Relaxed structures from a DFT study of the hcp Ru(0001) / CsCl-type RuAl(110) junction

They can include metastable forms and reference structures, such as a clean host or a free molecule. Learned potentials proposed many of the starting structures, and made any amorphous part.

The stack (40 Al and 115 Ru atoms), relaxed in r2SCAN under constraints:
155
Lattice="7.2308 0 0 2.4954 13.5277 0 0 0 33" pbc="T T F"
Ru 4.129 0.6 6.5
Ru 6.705 1.501 6.5
Ru 2.051 2.403 6.5
Ru 4.628 3.305 6.5
Ru 7.204 4.207 6.5
Ru 2.55 5.109 6.5
Ru 5.127 6.011 6.5
Ru 7.703 6.913 6.5
Ru 3.049 7.814 6.5
Ru 5.626 8.716 6.5
Ru 8.202 9.618 6.5
Ru 3.548 10.52 6.5
Ru 6.125 11.422 6.5
Ru 8.702 12.324 6.5
Ru 4.047 13.226 6.5
Ru 7.23 0.002 8.614
Ru 2.576 0.903 8.614
Ru 5.153 1.805 8.614
Ru 7.729 2.707 8.614
Ru 3.075 3.609 8.614
Ru 5.652 4.511 8.614
Ru 8.228 5.413 8.614
Ru 3.574 6.315 8.614
Ru 6.151 7.216 8.614
Ru 8.727 8.118 8.614
Ru 4.073 9.02 8.614
Ru 6.65 9.922 8.614
Ru 9.227 10.824 8.614
Ru 4.572 11.726 8.614
Ru 7.149 12.628 8.614
Ru 4.141 0.602 10.72
Ru 6.718 1.502 10.744
Ru 2.062 2.407 10.73
Ru 4.637 3.311 10.746
Ru 7.212 4.203 10.733
Ru 2.551 5.115 10.746
Ru 5.125 6.003 10.728
Ru 7.692 6.913 10.742
Ru 3.038 7.805 10.721
Ru 5.606 8.706 10.732
Ru 8.19 9.609 10.714
Ru 3.532 10.509 10.723
Ru 6.112 11.412 10.713
Ru 8.704 12.319 10.718
Ru 4.047 13.222 10.728
Ru 2.602 0.909 12.832
Ru 5.194 1.807 12.833
Ru 3.102 3.614 12.841
Ru 8.225 5.42 12.849
Ru 4.032 9.019 12.848
Ru 6.607 9.887 12.826
Ru 9.2 10.818 12.834
Ru 4.538 11.688 12.827
Ru 7.15 12.621 12.81
Ru 2.509 13.513 12.845
Ru 0.535 2.706 12.871
Ru 5.679 4.505 12.882
Ru 3.575 6.307 12.878
Ru 6.12 7.221 12.852
Ru 8.698 8.102 12.86
Ru 4.158 0.586 14.862
Ru 2.126 2.363 14.945
Ru 2.612 5.126 14.937
Ru 7.676 6.961 14.943
Ru 8.11 9.632 14.905
Ru 6.083 11.44 14.852
Ru 8.636 12.34 14.901
Ru 4.15 13.247 14.922
Ru 6.877 1.5 14.986
Ru 4.774 3.293 14.962
Ru 7.248 4.18 14.997
Ru 5.106 5.982 15.001
Ru 2.974 7.8 14.967
Ru 5.54 8.781 14.964
Ru 3.45 10.562 14.955
Ru 3.768 4.27 17.122
Ru 1.428 5.938 17.107
Ru 6.314 7.61 17.117
Ru 3.962 9.288 17.123
Ru 8.801 10.983 17.109
Ru 6.284 12.727 17.103
Al 6.163 0.045 17.23
Ru 1.281 0.921 17.163
Al 3.713 1.742 17.199
Ru 6.12 2.603 17.158
Al 1.336 3.43 17.208
Al 6.216 5.106 17.217
Al 3.872 6.777 17.209
Al 8.748 8.459 17.188
Al 6.363 10.168 17.187
Al 3.915 11.873 17.221
Al 2.587 0.028 19.308
Ru 4.99 0.889 19.294
Ru 2.581 2.574 19.295
Ru 7.421 4.261 19.3
Al 2.612 5.103 19.341
Ru 5.037 5.945 19.298
Al 7.467 6.786 19.339
Ru 2.654 7.629 19.288
Al 5.085 8.473 19.338
Ru 7.498 9.319 19.275
Al 2.688 10.167 19.322
Ru 5.094 11.01 19.283
Al 7.503 11.864 19.29
Ru 2.677 12.713 19.298
Al 7.392 1.73 19.352
Al 4.991 3.423 19.354
Al 6.201 0.029 21.435
Ru 1.388 0.868 21.448
Al 3.795 1.72 21.437
Al 1.397 3.409 21.44
Al 6.234 5.101 21.441
Al 3.843 6.793 21.439
Ru 6.263 7.638 21.45
Al 8.681 8.483 21.434
Ru 3.865 9.33 21.446
Al 6.284 10.171 21.43
Ru 8.692 11.022 21.437
Al 3.879 11.861 21.433
Ru 6.289 12.707 21.436
Ru 6.213 2.563 21.457
Ru 3.814 4.255 21.456
Ru 1.423 5.946 21.452
Al 2.592 0.028 23.563
Ru 5.008 0.874 23.563
Al 7.423 1.719 23.563
Ru 2.608 2.565 23.563
Al 5.024 3.41 23.563
Ru 7.439 4.256 23.563
Al 2.624 5.101 23.563
Ru 5.04 5.947 23.563
Al 7.455 6.792 23.563
Ru 2.64 7.638 23.563
Al 5.055 8.483 23.563
Ru 7.471 9.329 23.563
Al 2.656 10.174 23.563
Ru 5.071 11.019 23.563
Al 7.487 11.865 23.563
Ru 2.672 12.71 23.563
Al 6.207 0.028 25.695
Ru 1.392 0.874 25.695
Al 3.808 1.719 25.695
Ru 6.223 2.565 25.695
Al 1.408 3.41 25.695
Ru 3.824 4.256 25.695
Al 6.239 5.101 25.695
Ru 1.424 5.947 25.695
Al 3.84 6.792 25.695
Ru 6.255 7.638 25.695
Al 8.671 8.483 25.695
Ru 3.856 9.329 25.695
Al 6.271 10.174 25.695
Ru 8.687 11.019 25.695
Al 3.872 11.865 25.695
Ru 6.287 12.71 25.695

The stack (40 Al and 115 Ru atoms), relaxed in r2SCAN under constraints:
155
Lattice="7.2308 0 0 2.4954 13.5277 0 0 0 33" pbc="T T F"
Ru 4.129 0.6 6.5
Ru 6.705 1.501 6.5
Ru 2.051 2.403 6.5
Ru 4.628 3.305 6.5
Ru 7.204 4.207 6.5
Ru 2.55 5.109 6.5
Ru 5.127 6.011 6.5
Ru 7.703 6.913 6.5
Ru 3.049 7.814 6.5
Ru 5.626 8.716 6.5
Ru 8.202 9.618 6.5
Ru 3.548 10.52 6.5
Ru 6.125 11.422 6.5
Ru 8.702 12.324 6.5
Ru 4.047 13.226 6.5
Ru 7.23 0.002 8.614
Ru 2.576 0.903 8.614
Ru 5.153 1.805 8.614
Ru 7.729 2.707 8.614
Ru 3.075 3.609 8.614
Ru 5.652 4.511 8.614
Ru 8.228 5.413 8.614
Ru 3.574 6.315 8.614
Ru 6.151 7.216 8.614
Ru 8.727 8.118 8.614
Ru 4.073 9.02 8.614
Ru 6.65 9.922 8.614
Ru 9.227 10.824 8.614
Ru 4.572 11.726 8.614
Ru 7.149 12.628 8.614
Ru 4.12 0.599 10.727
Ru 6.691 1.493 10.724
Ru 2.035 2.393 10.728
Ru 4.616 3.297 10.713
Ru 7.189 4.196 10.714
Ru 2.545 5.1 10.721
Ru 5.132 6.01 10.715
Ru 7.708 6.914 10.735
Ru 3.062 7.816 10.721
Ru 5.642 8.719 10.744
Ru 8.217 9.621 10.731
Ru 3.558 10.525 10.749
Ru 6.129 11.418 10.731
Ru 8.702 12.33 10.743
Ru 4.042 13.22 10.729
Ru 2.546 0.909 12.849
Ru 7.7 2.698 12.841
Ru 3.037 3.569 12.819
Ru 5.618 4.513 12.837
Ru 8.219 5.379 12.822
Ru 3.594 6.312 12.814
Ru 6.166 7.202 12.842
Ru 1.534 8.128 12.84
Ru 4.111 9.023 12.837
Ru 2.016 10.836 12.84
Ru 7.142 12.631 12.842
Ru 5.113 1.791 12.866
Ru 6.69 9.927 12.875
Ru 4.593 11.722 12.887
Ru 9.717 13.524 12.879
Ru 4.091 0.621 14.944
Ru 6.626 1.509 14.942
Ru 4.554 3.329 14.927
Ru 7.127 4.236 14.892
Ru 2.519 5.133 14.88
Ru 5.095 6.035 14.933
Ru 7.774 6.928 14.884
Ru 3.077 7.797 14.888
Ru 8.725 12.357 14.936
Ru 1.94 2.433 14.992
Ru 5.791 8.718 14.971
Ru 8.278 9.586 14.954
Ru 3.68 10.503 14.953
Ru 6.152 11.397 15.002
Ru 4.012 13.203 15.004
Ru 2.675 3.778 17.038
Ru 2.612 1.203 17.129
Al 5.021 2.014 17.148
Ru 7.521 2.931 17.124
Al 5.111 4.651 17.104
Al 7.61 5.524 17.144
Ru 2.716 6.361 17.132
Ru 7.394 8.072 17.147
Ru 2.602 11.422 17.11
Ru 7.476 13.057 17.116
Al 0.183 0.389 17.201
Al 5.027 7.314 17.207
Al 2.568 8.923 17.215
Ru 4.975 9.783 17.15
Al 7.414 10.568 17.217
Al 5.046 12.238 17.227
Ru 3.847 2.981 19.22
Ru 1.457 4.621 19.239
Ru 6.233 6.267 19.195
Al 3.802 0.412 19.345
Ru 6.209 1.266 19.261
Al 1.424 2.088 19.34
Al 1.418 7.18 19.31
Ru 3.836 8.048 19.295
Al 6.237 8.858 19.341
Ru 8.646 9.726 19.306
Ru 6.257 11.404 19.309
Al 8.679 12.257 19.343
Ru 3.868 13.093 19.297
Al 6.295 3.757 19.395
Al 3.806 5.525 19.372
Al 3.826 10.573 19.352
Al 0.18 0.412 21.435
Ru 2.61 1.263 21.443
Al 5.03 2.1 21.44
Al 2.626 3.796 21.423
Ru 5.026 4.63 21.434
Al 7.431 5.482 21.428
Ru 2.605 6.333 21.448
Al 5.036 7.164 21.424
Ru 7.447 8.012 21.439
Al 2.632 8.866 21.438
Al 7.463 10.556 21.445
Al 5.069 12.252 21.443
Ru 7.49 13.093 21.449
Ru 7.453 2.945 21.454
Ru 5.05 9.71 21.454
Ru 2.651 11.403 21.457
Al 3.795 0.412 23.563
Ru 6.21 1.257 23.563
Al 1.395 2.103 23.563
Ru 3.811 2.948 23.563
Al 6.226 3.794 23.563
Ru 1.411 4.639 23.563
Al 3.826 5.485 23.563
Ru 6.242 6.33 23.563
Al 1.427 7.176 23.563
Ru 3.842 8.021 23.563
Al 6.258 8.867 23.563
Ru 8.674 9.712 23.563
Al 3.858 10.557 23.563
Ru 6.274 11.403 23.563
Al 8.69 12.248 23.563
Ru 3.874 13.094 23.563
Al 0.179 0.412 25.694
Ru 2.595 1.257 25.694
Al 5.01 2.103 25.694
Ru 7.426 2.948 25.694
Al 2.611 3.794 25.694
Ru 5.026 4.639 25.694
Al 7.442 5.485 25.694
Ru 2.627 6.33 25.694
Al 5.042 7.176 25.694
Ru 7.458 8.021 25.694
Al 2.643 8.867 25.694
Ru 5.058 9.712 25.694
Al 7.474 10.557 25.694
Ru 2.659 11.403 25.694
Al 5.074 12.248 25.694
Ru 7.49 13.094 25.694

The stack (40 Al and 115 Ru atoms), relaxed in r2SCAN under constraints:
155
Lattice="7.2308 0 0 2.4954 13.5277 0 0 0 33" pbc="T T F"
Ru 4.129 0.6 6.5
Ru 6.705 1.501 6.5
Ru 2.051 2.403 6.5
Ru 4.628 3.305 6.5
Ru 7.204 4.207 6.5
Ru 2.55 5.109 6.5
Ru 5.127 6.011 6.5
Ru 7.703 6.913 6.5
Ru 3.049 7.814 6.5
Ru 5.626 8.716 6.5
Ru 8.202 9.618 6.5
Ru 3.548 10.52 6.5
Ru 6.125 11.422 6.5
Ru 8.702 12.324 6.5
Ru 4.047 13.226 6.5
Ru 7.23 0.002 8.614
Ru 2.576 0.903 8.614
Ru 5.153 1.805 8.614
Ru 7.729 2.707 8.614
Ru 3.075 3.609 8.614
Ru 5.652 4.511 8.614
Ru 8.228 5.413 8.614
Ru 3.574 6.315 8.614
Ru 6.151 7.216 8.614
Ru 8.727 8.118 8.614
Ru 4.073 9.02 8.614
Ru 6.65 9.922 8.614
Ru 9.227 10.824 8.614
Ru 4.572 11.726 8.614
Ru 7.149 12.628 8.614
Ru 4.124 0.606 10.73
Ru 6.701 1.495 10.728
Ru 2.038 2.398 10.74
Ru 4.614 3.291 10.717
Ru 7.19 4.193 10.72
Ru 2.54 5.103 10.712
Ru 5.114 6.006 10.716
Ru 7.702 6.91 10.718
Ru 3.053 7.818 10.72
Ru 5.629 8.721 10.736
Ru 8.217 9.619 10.725
Ru 3.565 10.525 10.748
Ru 6.136 11.424 10.734
Ru 4.051 13.225 10.735
Ru 8.708 12.331 10.752
Ru 3.039 3.587 12.838
Ru 5.615 4.509 12.812
Ru 8.191 5.379 12.814
Ru 3.559 6.327 12.824
Ru 6.144 7.193 12.811
Ru 1.513 8.11 12.824
Ru 2.029 10.829 12.841
Ru 7.163 12.644 12.842
Ru 2.568 0.919 12.859
Ru 5.135 1.797 12.882
Ru 7.707 2.706 12.859
Ru 4.09 9.007 12.857
Ru 6.687 9.934 12.852
Ru 4.613 11.729 12.882
Ru 2.515 13.525 12.889
Ru 4.578 3.341 14.914
Ru 7.103 4.254 14.941
Ru 2.49 5.149 14.883
Ru 5.076 6.025 14.9
Ru 7.67 6.904 14.855
Ru 5.717 8.726 14.901
Ru 8.245 9.604 14.895
Ru 8.816 12.313 14.948
Ru 4.138 0.638 14.954
Ru 6.658 1.492 14.985
Ru 1.985 2.445 15.017
Ru 3.009 7.818 14.952
Ru 3.707 10.526 14.968
Ru 6.196 11.387 14.974
Ru 4.069 13.207 15.023
Ru 2.888 3.818 17.029
Ru 2.817 1.296 17.149
Ru 7.706 2.978 17.13
Ru 5.344 4.681 17.137
Al 3.034 6.396 17.111
Ru 7.866 8.085 17.122
Ru 2.832 11.545 17.147
Ru 7.684 13.165 17.113
Al 0.391 0.484 17.226
Al 5.237 2.144 17.168
Al 7.75 5.522 17.151
Al 5.515 7.278 17.173
Al 2.902 9.081 17.218
Ru 5.259 9.818 17.15
Al 7.668 10.65 17.224
Al 5.274 12.299 17.231
Ru 1.741 4.712 19.212
Ru 4.104 8.032 19.2
Ru 6.445 1.336 19.288
Ru 4.063 3.011 19.253
Al 6.516 3.861 19.344
Ru 6.567 6.383 19.277
Al 6.529 8.924 19.306
Ru 8.94 9.8 19.307
Al 4.107 10.619 19.347
Ru 6.516 11.471 19.309
Ru 4.115 13.162 19.304
Al 4.045 0.469 19.358
Al 1.647 2.166 19.355
Al 4.178 5.515 19.386
Al 1.684 7.272 19.387
Al 8.921 12.334 19.356
Al 0.437 0.479 21.443
Ru 2.862 1.326 21.45
Al 5.284 2.162 21.449
Ru 7.701 3.022 21.446
Al 2.888 3.857 21.432
Al 7.721 5.554 21.443
Ru 2.897 6.385 21.436
Al 5.309 7.23 21.419
Al 2.915 8.917 21.43
Ru 5.322 9.765 21.444
Al 7.731 10.626 21.444
Al 5.328 12.312 21.446
Ru 5.31 4.691 21.462
Ru 7.716 8.095 21.459
Ru 2.919 11.463 21.457
Ru 7.749 13.157 21.462
Al 4.063 0.475 23.567
Ru 6.479 1.32 23.567
Al 1.664 2.166 23.567
Ru 4.079 3.011 23.567
Al 6.495 3.857 23.567
Ru 1.68 4.702 23.567
Al 4.095 5.548 23.567
Ru 6.511 6.393 23.567
Al 1.696 7.239 23.567
Ru 4.111 8.084 23.567
Al 6.527 8.93 23.567
Ru 8.942 9.775 23.567
Al 4.127 10.621 23.567
Ru 6.543 11.466 23.567
Al 8.958 12.312 23.567
Ru 4.143 13.157 23.567
Al 0.448 0.475 25.698
Ru 2.863 1.32 25.698
Al 5.279 2.166 25.698
Ru 7.695 3.011 25.698
Al 2.879 3.857 25.698
Ru 5.295 4.702 25.698
Al 7.711 5.548 25.698
Ru 2.895 6.393 25.698
Al 5.311 7.239 25.698
Ru 7.727 8.084 25.698
Al 2.911 8.93 25.698
Ru 5.327 9.775 25.698
Al 7.742 10.621 25.698
Ru 2.927 11.466 25.698
Al 5.343 12.312 25.698
Ru 7.758 13.157 25.698

One of the parted halves (75 Ru atoms), relaxed in r2SCAN with the first 30 atoms held:
75
Lattice="7.2308 0 0 2.4954 13.5277 0 0 0 33" pbc="T T F"
Ru 4.129 0.6 6.5
Ru 6.705 1.501 6.5
Ru 2.051 2.403 6.5
Ru 4.628 3.305 6.5
Ru 7.204 4.207 6.5
Ru 2.55 5.109 6.5
Ru 5.127 6.011 6.5
Ru 7.703 6.913 6.5
Ru 3.049 7.814 6.5
Ru 5.626 8.716 6.5
Ru 8.202 9.618 6.5
Ru 3.548 10.52 6.5
Ru 6.125 11.422 6.5
Ru 8.702 12.324 6.5
Ru 4.047 13.226 6.5
Ru 7.23 0.002 8.614
Ru 2.576 0.903 8.614
Ru 5.153 1.805 8.614
Ru 7.729 2.707 8.614
Ru 3.075 3.609 8.614
Ru 5.652 4.511 8.614
Ru 8.228 5.413 8.614
Ru 3.574 6.315 8.614
Ru 6.151 7.216 8.614
Ru 8.727 8.118 8.614
Ru 4.073 9.02 8.614
Ru 6.65 9.922 8.614
Ru 9.227 10.824 8.614
Ru 4.572 11.726 8.614
Ru 7.149 12.628 8.614
Ru 4.13 0.599 10.73
Ru 6.708 1.5 10.73
Ru 2.053 2.403 10.73
Ru 4.629 3.305 10.729
Ru 7.206 4.206 10.729
Ru 2.552 5.108 10.729
Ru 5.129 6.01 10.73
Ru 7.705 6.912 10.729
Ru 3.051 7.814 10.73
Ru 5.628 8.716 10.73
Ru 8.204 9.617 10.73
Ru 3.55 10.519 10.729
Ru 6.127 11.421 10.73
Ru 8.703 12.323 10.73
Ru 4.049 13.224 10.729
Ru 0 0.001 12.863
Ru 2.576 0.903 12.862
Ru 5.153 1.805 12.861
Ru 0.499 2.706 12.862
Ru 3.076 3.608 12.863
Ru 5.653 4.51 12.863
Ru 0.998 5.412 12.863
Ru 3.575 6.314 12.862
Ru 6.152 7.216 12.862
Ru 1.497 8.117 12.863
Ru 4.074 9.019 12.863
Ru 6.65 9.921 12.863
Ru 1.996 10.823 12.862
Ru 4.573 11.725 12.862
Ru 7.149 12.627 12.862
Ru 4.132 0.597 14.889
Ru 6.706 1.5 14.889
Ru 2.051 2.399 14.89
Ru 4.63 3.301 14.889
Ru 7.207 4.203 14.889
Ru 2.553 5.107 14.89
Ru 5.129 6.008 14.889
Ru 7.704 6.91 14.89
Ru 3.051 7.811 14.889
Ru 5.628 8.713 14.89
Ru 8.206 9.615 14.889
Ru 3.55 10.518 14.889
Ru 6.125 11.418 14.889
Ru 8.702 12.32 14.889
Ru 4.051 13.222 14.889

One of the parted halves (40 Al and 40 Ru atoms), relaxed in r2SCAN with the first 32 atoms held:
80
Lattice="7.2308 0 0 2.4954 13.5277 0 0 0 33" pbc="T T F"
Al 2.592 0.028 23.563
Ru 5.008 0.874 23.563
Al 7.423 1.719 23.563
Ru 2.608 2.565 23.563
Al 5.024 3.41 23.563
Ru 7.439 4.256 23.563
Al 2.624 5.101 23.563
Ru 5.04 5.947 23.563
Al 7.455 6.792 23.563
Ru 2.64 7.638 23.563
Al 5.055 8.483 23.563
Ru 7.471 9.329 23.563
Al 2.656 10.174 23.563
Ru 5.071 11.019 23.563
Al 7.487 11.865 23.563
Ru 2.672 12.71 23.563
Al 6.207 0.028 25.695
Ru 1.392 0.874 25.695
Al 3.808 1.719 25.695
Ru 6.223 2.565 25.695
Al 1.408 3.41 25.695
Ru 3.824 4.256 25.695
Al 6.239 5.101 25.695
Ru 1.424 5.947 25.695
Al 3.84 6.792 25.695
Ru 6.255 7.638 25.695
Al 8.671 8.483 25.695
Ru 3.856 9.329 25.695
Al 6.271 10.174 25.695
Ru 8.687 11.019 25.695
Al 3.872 11.865 25.695
Ru 6.287 12.71 25.695
Al 6.209 0.029 17.213
Ru 1.394 0.875 17.198
Al 3.809 1.721 17.213
Ru 6.225 2.565 17.198
Al 1.409 3.411 17.213
Ru 3.824 4.257 17.199
Al 6.239 5.102 17.212
Ru 1.424 5.947 17.198
Al 3.839 6.793 17.213
Ru 6.254 7.639 17.198
Al 8.67 8.483 17.213
Ru 3.855 9.33 17.198
Al 6.272 10.175 17.212
Ru 8.688 11.02 17.198
Al 3.873 11.867 17.213
Ru 6.289 12.712 17.198
Al 2.593 0.029 19.32
Ru 5.009 0.874 19.327
Al 7.424 1.72 19.319
Ru 2.609 2.565 19.327
Al 5.024 3.411 19.319
Ru 7.439 4.257 19.327
Al 2.624 5.102 19.32
Ru 5.039 5.947 19.327
Al 7.455 6.793 19.319
Ru 2.64 7.639 19.327
Al 5.056 8.484 19.32
Ru 7.471 9.33 19.327
Al 2.656 10.175 19.32
Ru 5.072 11.02 19.327
Al 7.488 11.866 19.32
Ru 2.673 12.711 19.327
Al 6.208 0.029 21.446
Ru 1.393 0.874 21.443
Al 3.809 1.719 21.445
Ru 6.224 2.565 21.443
Al 1.408 3.411 21.445
Ru 3.824 4.256 21.443
Al 6.239 5.102 21.445
Ru 1.424 5.947 21.443
Al 3.84 6.793 21.445
Ru 6.255 7.638 21.443
Al 8.671 8.483 21.445
Ru 3.856 9.329 21.443
Al 6.271 10.174 21.445
Ru 8.687 11.02 21.443
Al 3.872 11.865 21.445
Ru 6.288 12.711 21.443
